Relaxed structures from a DFT study of atomic O adsorbed on Ge(100)-(2×1), with one SH and one H on each dimer, and every SH on the same side of the row

They can include metastable forms and reference structures, such as a clean host or a free molecule. Learned potentials proposed many of the starting structures, and made any amorphous part.

A slab (Ge56H24OS4), relaxed in r2SCAN+rVV10 with the first 32 atoms held:
85
Lattice="11.3135 0 0 0 11.3135 0 0 0 29" pbc="T T F"
H 3.677 0.849 5.008
H 9.332 0.846 5.002
H 4.809 1.98 5.006
H 10.468 1.982 5.001
H 0.847 3.673 5.001
H 6.505 3.678 5.008
H 1.982 4.81 5.002
H 7.637 4.81 5.006
H 3.675 6.502 5
H 9.333 6.506 5.008
H 4.812 7.638 5.001
H 10.465 7.64 5.005
H 0.85 9.334 5.009
H 6.503 9.33 5.001
H 1.98 10.467 5.006
H 7.641 10.466 5
Ge 2.828 0 5.938
Ge 8.485 0 5.938
Ge 0 2.828 5.938
Ge 5.657 2.828 5.938
Ge 2.828 5.657 5.938
Ge 8.485 5.657 5.938
Ge 0 8.485 5.938
Ge 5.657 8.485 5.938
Ge 1.414 1.414 7.353
Ge 7.071 1.414 7.353
Ge 4.243 4.243 7.353
Ge 9.899 4.243 7.353
Ge 1.414 7.071 7.353
Ge 7.071 7.071 7.353
Ge 4.243 9.899 7.353
Ge 9.899 9.899 7.353
Ge 11.291 0.022 8.762
Ge 8.507 2.807 8.756
Ge 2.809 2.851 8.761
Ge 0.022 5.635 8.757
Ge 5.634 5.68 8.764
Ge 2.848 8.466 8.757
Ge 8.463 8.504 8.76
Ge 5.676 11.293 8.757
Ge 4.246 1.415 10.091
Ge 7.073 4.24 10.086
Ge 9.9 7.067 10.087
Ge 1.417 9.901 10.089
Ge 1.42 4.25 10.25
Ge 7.061 9.894 10.247
Ge 9.897 1.419 10.252
Ge 4.236 7.075 10.255
Ge 0.01 8.475 11.449
Ge 5.668 2.824 11.459
Ge 8.491 5.645 11.455
Ge 2.838 11.308 11.456
Ge 8.469 0.001 11.694
Ge 0.003 2.84 11.701
Ge 2.82 5.671 11.721
Ge 5.639 8.494 11.718
Ge 1.496 1.348 12.984
Ge 6.983 1.463 13.019
Ge 4.316 4.168 12.995
Ge 9.847 4.329 13.018
Ge 7.14 6.993 12.988
Ge 1.33 7.161 13.036
Ge 9.964 9.821 12.965
Ge 4.155 9.986 13.037
Ge 9.005 7.964 14.24
Ge 0.489 10.817 14.237
Ge 5.121 0.53 14.301
Ge 3.349 2.313 14.266
Ge 7.977 3.335 14.258
Ge 6.204 5.11 14.255
Ge 10.786 6.191 14.298
Ge 2.278 9.036 14.296
H 5.49 0.168 15.745
H 11.139 5.833 15.747
H 2.637 8.675 15.748
O 8.312 3.004 15.983
H 8.995 2.327 16.091
S 11.138 0.333 16.221
H 4.933 6.53 16.19
S 8.392 8.753 16.25
S 2.639 2.942 16.291
S 5.811 5.539 16.436
H 3.719 3.723 16.52
H 10.446 10.549 16.589
H 7.855 7.59 16.672

A slab (Ge56H24S4), relaxed in r2SCAN+rVV10 with the first 32 atoms held:
84
Lattice="11.3135 0 0 0 11.3135 0 0 0 29" pbc="T T F"
H 3.677 0.849 5.008
H 9.332 0.846 5.002
H 4.809 1.98 5.006
H 10.468 1.982 5.001
H 0.847 3.673 5.001
H 6.505 3.678 5.008
H 1.982 4.81 5.002
H 7.637 4.81 5.006
H 3.675 6.502 5
H 9.333 6.506 5.008
H 4.812 7.638 5.001
H 10.465 7.64 5.005
H 0.85 9.334 5.009
H 6.503 9.33 5.001
H 1.98 10.467 5.006
H 7.641 10.466 5
Ge 2.828 0 5.938
Ge 8.485 0 5.938
Ge 0 2.828 5.938
Ge 5.657 2.828 5.938
Ge 2.828 5.657 5.938
Ge 8.485 5.657 5.938
Ge 0 8.485 5.938
Ge 5.657 8.485 5.938
Ge 1.414 1.414 7.353
Ge 7.071 1.414 7.353
Ge 4.243 4.243 7.353
Ge 9.899 4.243 7.353
Ge 1.414 7.071 7.353
Ge 7.071 7.071 7.353
Ge 4.243 9.899 7.353
Ge 9.899 9.899 7.353
Ge 11.292 0.021 8.763
Ge 8.508 2.805 8.756
Ge 2.807 2.85 8.76
Ge 0.021 5.636 8.757
Ge 5.635 5.679 8.762
Ge 2.848 8.465 8.757
Ge 8.464 8.506 8.761
Ge 5.68 11.291 8.757
Ge 4.244 1.41 10.084
Ge 7.074 4.239 10.085
Ge 9.902 7.071 10.088
Ge 1.414 9.896 10.09
Ge 9.897 1.415 10.255
Ge 1.413 4.245 10.251
Ge 4.239 7.076 10.251
Ge 7.071 9.901 10.254
Ge 5.667 2.817 11.447
Ge 8.495 5.646 11.45
Ge 0.007 8.476 11.459
Ge 2.839 11.303 11.451
Ge 8.482 0.003 11.716
Ge 11.308 2.836 11.709
Ge 2.82 5.668 11.708
Ge 5.649 8.493 11.71
Ge 1.49 1.336 12.979
Ge 6.987 1.486 13.021
Ge 4.317 4.165 12.976
Ge 9.831 4.327 13.022
Ge 7.151 6.998 12.982
Ge 1.332 7.146 13.028
Ge 9.976 9.819 12.998
Ge 4.166 9.98 13.025
Ge 3.35 2.305 14.24
Ge 6.207 5.103 14.227
Ge 5.128 0.528 14.292
Ge 7.978 3.338 14.272
Ge 10.783 6.187 14.296
Ge 9.001 7.961 14.263
Ge 2.301 9.014 14.28
Ge 0.525 10.793 14.256
H 5.485 0.174 15.742
H 8.313 3.002 15.732
H 11.145 5.819 15.741
H 2.664 8.653 15.731
H 4.756 6.401 16.151
S 11.107 0.053 16.291
S 2.583 2.923 16.256
S 8.353 8.659 16.288
S 5.746 5.525 16.404
H 7.538 7.6 16.488
H 0.931 0.683 16.645
H 3.728 3.536 16.624
